Relaxed point defects in Al2TeSe2 (I41md)

Each is one defect in a periodic cell, named by the atoms that it adds and removes. Nearby atoms may have rearranged, and its site needn't be the most stable one. Unless it was free, the lattice is the bulk crystal's, which may come from another functional.

Br in place of one Se atom (Al20BrSe19Te10, charge +1), relaxed in r2SCAN+rVV10:
50
Lattice="0 0 -10.6677 10.9062 3.6354 -5.3338 3.6354 -10.9062 -5.3338" pbc="T T T"
Al 12.806 -3.449 -18.629
Te 10.912 -7.281 -17.569
Se 12.733 -3.656 -16.267
Se 9.093 -3.643 -16.275
Al 10.889 -5.262 -15.995
Al 10.897 -2.032 -15.971
Al 10.911 2.007 -15.987
Te 7.269 -7.298 -14.957
Te 7.278 -0.01 -14.94
Br 3.64 -9.035 -13.647
Se 10.894 -5.464 -13.597
Se 3.635 -5.437 -13.605
Se 10.912 -1.821 -13.586
Se 10.901 1.827 -13.596
Al 9.297 -7.293 -13.336
Al 12.501 -7.286 -13.347
Al 5.358 -7.101 -13.3
Al 5.26 -0.001 -13.342
Al 9.29 -0.004 -13.336
Te 7.297 -3.653 -12.234
Se 5.444 -7.286 -10.935
Se 9.083 -7.277 -10.938
Se 12.727 -7.274 -10.93
Se 1.823 -0.003 -10.926
Se 5.454 -0.002 -10.941
Se 9.09 -0.017 -10.937
Al 7.283 -8.896 -10.656
Al 7.26 -1.613 -10.664
Al 7.283 1.591 -10.661
Al 7.278 -5.666 -10.639
Te 3.638 -10.904 -9.579
Te 3.632 -3.657 -9.6
Te 10.903 -3.659 -9.621
Se 7.27 -9.093 -8.261
Se 7.269 -1.824 -8.268
Se 7.266 1.799 -8.26
Se 7.27 -5.464 -8.248
Al 1.611 -3.627 -8.004
Al 5.658 -3.639 -8.008
Al 8.868 -3.639 -8.005
Te 3.645 -7.249 -6.934
Te 3.635 0.003 -6.912
Te 10.912 -0.016 -6.9
Se 1.821 -3.626 -5.601
Se 5.46 -3.634 -5.603
Al 3.641 -9.345 -5.496
Al 3.636 -5.215 -5.353
Al 3.645 -2.021 -5.329
Se 3.652 -1.828 -2.931
Al 2.045 -0.02 -2.677

Br in place of one Se atom (Al20BrSe19Te10, charge -1), relaxed in r2SCAN+rVV10:
50
Lattice="0 0 -10.6677 10.9062 3.6354 -5.3338 3.6354 -10.9062 -5.3338" pbc="T T T"
Al 12.871 -4.015 -19.254
Te 10.852 -7.304 -17.65
Se 12.708 -3.816 -16.704
Se 9.128 -3.579 -16.28
Al 10.893 -5.267 -16.088
Al 11.061 -2.079 -16.146
Al 10.897 2.089 -16
Te 7.3 -7.146 -14.876
Te 7.248 -0.092 -14.91
Se 3.554 -5.715 -13.727
Se 10.964 -5.437 -13.675
Se 11.017 -1.853 -13.714
Se 10.848 1.781 -13.608
Al 12.54 -7.275 -13.35
Al 9.315 -0.108 -13.384
Al 9.336 -7.225 -13.33
Al 5.208 -0.031 -13.323
Al 5.342 -7.273 -13.212
Br 4.455 -9.45 -13.089
Te 7.169 -3.598 -12.231
Se 12.606 -7.377 -10.961
Se 9.063 -0.008 -10.976
Se 9.122 -7.21 -10.919
Se 5.42 0.012 -10.925
Se 1.608 0.23 -10.867
Se 5.508 -7.142 -10.821
Al 7.245 1.603 -10.715
Al 7.288 -8.8 -10.565
Al 7.346 -5.577 -10.608
Al 7.24 -1.589 -10.636
Te 10.621 -3.369 -9.761
Te 3.64 -3.592 -9.606
Se 7.271 1.837 -8.32
Se 7.28 -9.069 -8.183
Se 7.281 -5.397 -8.214
Se 7.172 -1.75 -8.233
Al 1.621 -3.61 -8.022
Al 5.629 -3.615 -7.976
Al 8.823 -3.522 -7.996
Te 3.641 -7.291 -7.007
Te 10.995 0.051 -6.922
Te 3.96 0.01 -6.691
Se 5.436 -3.665 -5.572
Se 1.827 -3.633 -5.62
Al 3.631 -5.301 -5.422
Al 3.634 -2.051 -5.213
Al 3.161 -9.07 -5.078
Te 0.032 -0.035 -4.244
Se 3.557 -1.826 -2.816
Al 1.974 0.061 -2.556

Br in place of one Se atom (Al20BrSe19Te10, charge -3), loosely relaxed in r2SCAN+rVV10:
50
Lattice="0 0 -10.6677 10.9062 3.6354 -5.3338 3.6354 -10.9062 -5.3338" pbc="T T T"
Al 12.855 -4.112 -19.205
Te 10.991 -7.255 -17.594
Se 12.656 -3.667 -16.591
Se 9.05 -3.638 -16.266
Al 10.939 -2.069 -16.079
Al 10.926 -5.214 -16.033
Al 10.925 2.162 -15.977
Te 7.416 -7.382 -14.907
Te 7.27 -0.01 -14.92
Al 5.011 -7.761 -13.736
Se 3.539 -5.7 -13.696
Se 10.988 -5.447 -13.632
Se 10.911 -1.87 -13.641
Se 10.883 1.754 -13.599
Al 9.304 -0.062 -13.351
Al 9.374 -7.268 -13.328
Al 5.24 0.011 -13.332
Al 12.584 -7.247 -13.186
Br 4.036 -9.659 -12.528
Te 7.125 -3.554 -12.252
Se 5.549 -7.173 -11.158
Se 9.152 -7.225 -10.91
Se 5.489 0.032 -10.937
Se 9.08 0.051 -10.944
Se 12.797 -7.124 -10.831
Se 1.824 0.097 -10.808
Al 7.247 -8.781 -10.672
Al 7.313 -5.627 -10.735
Al 7.327 -1.593 -10.616
Al 7.26 1.671 -10.632
Te 10.53 -3.329 -9.75
Te 3.582 -3.612 -9.634
Te 10.966 3.399 -9.382
Se 7.262 -9.085 -8.26
Se 7.216 -5.439 -8.316
Se 7.102 -1.789 -8.223
Se 7.366 1.826 -8.217
Al 1.595 -3.675 -8.008
Al 5.573 -3.682 -8.017
Al 8.761 -3.569 -8.004
Te 3.5 -7.183 -7.121
Te 3.927 -0.007 -6.763
Te 10.893 0.068 -6.844
Se 5.421 -3.714 -5.614
Se 1.825 -3.607 -5.613
Al 3.576 -5.336 -5.367
Al 3.67 -2.06 -5.261
Al 3.628 -8.819 -4.988
Se 3.67 -1.854 -2.857
Al 2.06 -0.016 -2.481

Br in place of one Se atom (Al20BrSe19Te10, charge -2, atomic moments summing to 0.4 μB), relaxed in r2SCAN+rVV10:
50
Lattice="0 0 -10.6677 10.9062 3.6354 -5.3338 3.6354 -10.9062 -5.3338" pbc="T T T"
Al 12.935 -3.972 -19.199
Te 10.939 -7.289 -17.601
Se 12.69 -3.705 -16.638
Se 9.091 -3.609 -16.315
Al 10.921 -5.229 -16.07
Al 10.987 -2.051 -16.127
Al 10.895 2.178 -15.967
Te 7.325 -7.362 -14.927
Te 7.26 -0.042 -14.922
Se 3.588 -5.642 -13.701
Se 10.923 -5.435 -13.664
Se 10.962 -1.872 -13.69
Al 5.074 -7.641 -13.581
Se 10.855 1.747 -13.598
Al 9.323 -7.271 -13.354
Al 9.305 -0.1 -13.367
Al 5.228 0.018 -13.331
Al 12.539 -7.213 -13.206
Br 4.124 -9.666 -12.691
Te 7.167 -3.562 -12.284
Se 5.511 -7.181 -11.089
Se 9.087 -0.012 -10.954
Se 9.116 -7.215 -10.941
Se 5.464 0.051 -10.93
Se 12.727 -7.14 -10.837
Se 1.744 0.198 -10.785
Al 7.247 -8.79 -10.653
Al 7.286 -5.613 -10.734
Al 7.258 -1.586 -10.655
Al 7.298 1.632 -10.651
Te 10.647 -3.438 -9.768
Te 3.611 -3.581 -9.628
Te 10.935 3.523 -9.409
Se 7.234 -5.424 -8.319
Se 7.172 -1.783 -8.259
Se 7.274 -9.055 -8.245
Se 7.336 1.84 -8.245
Al 1.608 -3.649 -8.023
Al 5.607 -3.643 -8.011
Al 8.813 -3.579 -8.046
Te 3.579 -7.189 -7.1
Te 10.933 0.104 -6.871
Te 3.94 0.001 -6.755
Se 5.439 -3.664 -5.605
Se 1.828 -3.61 -5.622
Al 3.617 -5.294 -5.399
Al 3.652 -2.039 -5.242
Al 3.521 -8.851 -5.003
Se 3.611 -1.808 -2.835
Al 2.021 0.061 -2.479

Br in place of one Se atom (Al20BrSe19Te10, atomic moments summing to 0.4 μB), relaxed in r2SCAN+rVV10:
50
Lattice="0 0 -10.6677 10.9062 3.6354 -5.3338 3.6354 -10.9062 -5.3338" pbc="T T T"
Al 12.839 -3.839 -19.069
Te 10.874 -7.306 -17.612
Se 12.716 -3.759 -16.587
Se 9.12 -3.599 -16.296
Al 10.892 -5.266 -16.059
Al 11.007 -2.053 -16.109
Al 10.898 2.064 -15.992
Te 7.309 -7.202 -14.91
Te 7.246 -0.064 -14.921
Se 3.561 -5.627 -13.689
Se 10.984 -1.844 -13.691
Se 10.938 -5.423 -13.647
Se 10.86 1.786 -13.601
Al 9.299 -0.084 -13.371
Br 4.189 -9.331 -13.321
Al 5.365 -7.179 -13.258
Al 9.337 -7.239 -13.327
Al 12.532 -7.24 -13.31
Al 5.226 -0.017 -13.313
Te 7.206 -3.628 -12.226
Se 9.075 -0.032 -10.963
Se 12.653 -7.297 -10.887
Se 5.481 -7.215 -10.876
Se 9.107 -7.237 -10.923
Se 5.433 0.02 -10.914
Se 1.693 0.138 -10.906
Al 7.279 1.598 -10.672
Al 7.298 -8.846 -10.609
Al 7.311 -5.621 -10.613
Al 7.234 -1.599 -10.645
Te 10.689 -3.542 -9.782
Te 3.64 -3.629 -9.595
Se 7.295 1.838 -8.269
Se 7.277 -9.078 -8.223
Se 7.258 -5.429 -8.22
Se 7.221 -1.776 -8.245
Al 1.617 -3.617 -8.016
Al 5.642 -3.612 -7.979
Al 8.835 -3.583 -8.015
Te 3.66 -7.283 -6.916
Te 10.962 0.046 -6.925
Te 3.777 0.004 -6.811
Se 1.815 -3.621 -5.611
Se 5.451 -3.632 -5.573
Al 3.633 -5.235 -5.393
Al 3.632 -2.029 -5.255
Al 3.392 -9.165 -5.141
Te 0.004 -0.014 -4.239
Se 3.586 -1.823 -2.857
Al 1.995 0.037 -2.614

Br in place of one Se atom (Al20BrSe19Te10, charge +1), relaxed in HSE06:
50
Lattice="0 0 -10.6677 10.9062 3.6354 -5.3338 3.6354 -10.9062 -5.3338" pbc="T T T"
Al 12.79 -3.45 -18.617
Te 10.909 -7.285 -17.559
Se 9.11 -3.636 -16.288
Se 12.713 -3.65 -16.256
Al 10.886 -5.271 -15.992
Al 10.896 -2.014 -15.958
Al 10.91 1.996 -15.973
Te 7.27 -7.303 -14.953
Br 3.642 -9.006 -13.674
Se 3.63 -5.456 -13.617
Se 10.894 -5.46 -13.597
Se 10.914 -1.811 -13.573
Se 10.896 1.81 -13.584
Al 12.5 -7.281 -13.354
Al 9.3 -7.291 -13.346
Al 5.374 -7.089 -13.286
Al 5.265 0.004 -13.348
Al 9.28 -0.011 -13.34
Te 7.3 -3.652 -12.22
Se 9.073 -7.283 -10.953
Se 5.464 -0.001 -10.95
Se 5.46 -7.287 -10.924
Se 12.729 -7.288 -10.94
Se 1.824 -0.021 -10.938
Se 9.08 -0.017 -10.943
Al 7.284 -8.909 -10.651
Al 7.26 -1.617 -10.661
Al 7.283 1.597 -10.654
Al 7.286 -5.66 -10.637
Te 3.638 -3.66 -9.599
Te 10.899 -3.661 -9.625
Te 10.904 3.635 -9.579
Se 7.268 -9.098 -8.259
Se 7.27 -1.825 -8.266
Se 7.268 1.802 -8.253
Se 7.27 -5.467 -8.249
Al 1.618 -3.628 -8.013
Al 5.66 -3.641 -8.018
Al 8.868 -3.641 -8.013
Te 3.649 -7.244 -6.907
Te 3.636 -0.003 -6.901
Te 10.913 -0.011 -6.89
Se 1.822 -3.617 -5.613
Se 5.452 -3.624 -5.616
Al 3.644 -9.36 -5.511
Al 3.633 -5.205 -5.361
Al 3.642 -2.012 -5.317
Te 7.275 -0.014 -4.279
Se 3.654 -1.819 -2.919
Al 2.041 -0.019 -2.686

Br in place of one Se atom (Al20BrSe19Te10, atomic moments summing to 0.4 μB), relaxed in HSE06:
50
Lattice="0 0 -10.6677 10.9062 3.6354 -5.3338 3.6354 -10.9062 -5.3338" pbc="T T T"
Al 12.835 -3.836 -19.077
Te 10.87 -7.306 -17.591
Se 12.697 -3.746 -16.601
Se 9.131 -3.596 -16.31
Al 10.894 -5.267 -16.054
Al 11.003 -2.039 -16.093
Al 10.895 2.061 -15.986
Te 7.313 -7.197 -14.916
Te 7.236 -0.072 -14.931
Se 3.568 -5.642 -13.686
Se 10.981 -1.833 -13.676
Se 10.932 -5.43 -13.643
Se 10.862 1.773 -13.599
Al 9.288 -0.083 -13.38
Br 4.204 -9.327 -13.327
Al 5.38 -7.18 -13.254
Al 9.33 -7.241 -13.33
Al 12.534 -7.236 -13.315
Al 5.231 -0.012 -13.321
Te 7.214 -3.621 -12.209
Se 9.072 -0.038 -10.974
Se 12.658 -7.292 -10.895
Se 5.492 -7.217 -10.875
Se 9.099 -7.237 -10.929
Se 5.446 0.015 -10.924
Se 1.685 0.133 -10.918
Al 7.284 1.597 -10.671
Al 7.299 -8.852 -10.608
Al 7.312 -5.616 -10.612
Al 7.237 -1.606 -10.635
Te 10.678 -3.539 -9.788
Te 3.647 -3.632 -9.6
Te 10.908 3.617 -9.574
Se 7.295 1.847 -8.271
Se 7.274 -9.083 -8.225
Se 7.252 -5.429 -8.222
Se 7.212 -1.781 -8.238
Al 1.625 -3.619 -8.02
Al 5.636 -3.617 -7.984
Al 8.828 -3.585 -8.024
Te 3.666 -7.292 -6.888
Te 10.956 0.052 -6.909
Te 3.773 0.009 -6.8
Se 1.829 -3.62 -5.618
Se 5.438 -3.63 -5.581
Al 3.634 -5.241 -5.387
Al 3.634 -2.019 -5.25
Al 3.395 -9.17 -5.137
Se 3.592 -1.813 -2.854
Al 1.992 0.034 -2.622

Br in place of one Se atom (Al20BrSe19Te10, charge -1), relaxed in HSE06:
50
Lattice="0 0 -10.6677 10.9062 3.6354 -5.3338 3.6354 -10.9062 -5.3338" pbc="T T T"
Al 12.866 -4.019 -19.259
Te 10.845 -7.308 -17.63
Se 12.698 -3.808 -16.712
Se 9.135 -3.576 -16.286
Al 10.893 -5.266 -16.09
Al 11.06 -2.072 -16.14
Al 10.894 2.085 -15.998
Te 7.305 -7.135 -14.874
Te 7.232 -0.103 -14.923
Se 3.551 -5.728 -13.726
Se 10.958 -5.439 -13.681
Se 11.012 -1.837 -13.71
Se 10.852 1.762 -13.608
Al 12.54 -7.269 -13.356
Al 9.3 -0.107 -13.388
Al 9.334 -7.226 -13.335
Al 5.21 -0.027 -13.328
Al 5.345 -7.279 -13.219
Br 4.457 -9.446 -13.087
Te 7.177 -3.591 -12.212
Se 12.608 -7.376 -10.971
Se 9.063 -0.018 -10.98
Se 9.113 -7.212 -10.927
Se 5.429 0.006 -10.933
Se 1.596 0.227 -10.874
Se 5.519 -7.14 -10.832
Al 7.25 1.599 -10.715
Al 7.289 -8.804 -10.565
Al 7.348 -5.571 -10.604
Al 7.242 -1.594 -10.624
Te 10.623 -3.359 -9.774
Te 3.648 -3.587 -9.617
Se 7.275 1.843 -8.323
Se 7.277 -9.076 -8.186
Se 7.277 -5.388 -8.212
Se 7.172 -1.76 -8.225
Al 1.636 -3.614 -8.023
Al 5.622 -3.616 -7.979
Al 8.828 -3.523 -8
Te 3.63 -7.297 -6.98
Te 10.998 0.056 -6.904
Te 3.981 0.011 -6.671
Se 5.432 -3.662 -5.577
Se 1.838 -3.632 -5.621
Al 3.634 -5.303 -5.418
Al 3.639 -2.046 -5.205
Al 3.156 -9.07 -5.08
Te 0.03 -0.04 -4.242
Se 3.559 -1.813 -2.811
Al 1.966 0.062 -2.558

Br in place of one Se atom (Al20BrSe19Te10, charge -2, atomic moments summing to 0.4 μB), relaxed in HSE06:
50
Lattice="0 0 -10.6677 10.9062 3.6354 -5.3338 3.6354 -10.9062 -5.3338" pbc="T T T"
Al 12.921 -3.98 -19.211
Te 10.93 -7.293 -17.587
Se 12.667 -3.705 -16.651
Se 9.111 -3.607 -16.328
Al 10.921 -5.239 -16.061
Al 10.989 -2.036 -16.116
Al 10.895 2.179 -15.967
Te 7.322 -7.364 -14.933
Te 7.246 -0.045 -14.931
Se 3.583 -5.666 -13.7
Se 10.925 -5.442 -13.655
Se 10.965 -1.865 -13.679
Al 5.088 -7.645 -13.582
Se 10.859 1.737 -13.598
Al 9.319 -7.272 -13.362
Al 9.299 -0.101 -13.383
Al 5.225 0.018 -13.341
Al 12.547 -7.212 -13.212
Br 4.129 -9.653 -12.683
Te 7.179 -3.556 -12.256
Se 5.522 -7.181 -11.09
Se 9.11 -7.216 -10.953
Se 9.082 -0.013 -10.973
Se 5.473 0.045 -10.943
Se 12.732 -7.138 -10.846
Se 1.743 0.192 -10.796
Al 7.25 -8.794 -10.652
Al 7.288 -5.611 -10.726
Al 7.261 -1.589 -10.643
Al 7.298 1.631 -10.645
Te 10.642 -3.426 -9.777
Te 3.61 -3.572 -9.64
Te 10.934 3.516 -9.427
Se 7.227 -5.415 -8.314
Se 7.158 -1.792 -8.252
Se 7.27 -9.061 -8.247
Se 7.339 1.847 -8.244
Al 8.808 -3.576 -8.054
Al 1.617 -3.651 -8.025
Al 5.593 -3.645 -8.012
Te 3.571 -7.193 -7.067
Te 10.937 0.116 -6.857
Te 3.967 0.005 -6.74
Se 5.432 -3.654 -5.609
Se 1.843 -3.608 -5.625
Al 3.623 -5.296 -5.392
Al 3.655 -2.028 -5.235
Al 3.524 -8.852 -4.996
Se 3.608 -1.803 -2.829
Al 2.012 0.059 -2.486

Br in place of one Se atom (Al20BrSe19Te10, charge -3), loosely relaxed in HSE06:
50
Lattice="0 0 -10.6677 10.9062 3.6354 -5.3338 3.6354 -10.9062 -5.3338" pbc="T T T"
Al 12.841 -4.115 -19.22
Te 10.977 -7.258 -17.572
Se 12.631 -3.67 -16.607
Se 9.068 -3.63 -16.278
Al 10.943 -2.054 -16.073
Al 10.921 -5.22 -16.023
Al 10.928 2.161 -15.979
Te 7.429 -7.377 -14.91
Te 7.26 -0.014 -14.928
Al 5.028 -7.773 -13.752
Se 3.541 -5.727 -13.69
Se 10.993 -5.449 -13.623
Se 10.911 -1.866 -13.633
Se 10.879 1.743 -13.602
Al 9.296 -0.067 -13.358
Al 9.376 -7.266 -13.33
Al 5.244 0.013 -13.333
Al 12.591 -7.242 -13.184
Br 4.04 -9.647 -12.524
Te 7.138 -3.544 -12.23
Se 5.559 -7.177 -11.163
Se 9.08 0.032 -10.95
Se 9.139 -7.226 -10.917
Se 5.491 0.029 -10.939
Se 12.805 -7.12 -10.831
Se 1.83 0.085 -10.816
Al 7.245 -8.787 -10.672
Al 7.306 -5.624 -10.728
Al 7.315 -1.595 -10.606
Al 7.269 1.66 -10.635
Te 10.526 -3.311 -9.752
Te 3.58 -3.607 -9.643
Te 10.962 3.391 -9.397
Se 7.262 -9.098 -8.264
Se 7.213 -5.432 -8.312
Se 7.088 -1.792 -8.218
Se 7.371 1.833 -8.228
Al 1.599 -3.678 -8.015
Al 5.563 -3.685 -8.024
Al 8.756 -3.564 -8.01
Te 3.485 -7.175 -7.088
Te 10.891 0.078 -6.838
Te 3.95 -0.007 -6.747
Se 5.415 -3.704 -5.625
Se 1.838 -3.609 -5.623
Al 3.584 -5.337 -5.353
Al 3.673 -2.053 -5.254
Al 3.634 -8.814 -4.979
Se 3.671 -1.84 -2.852
Al 2.049 -0.017 -2.485
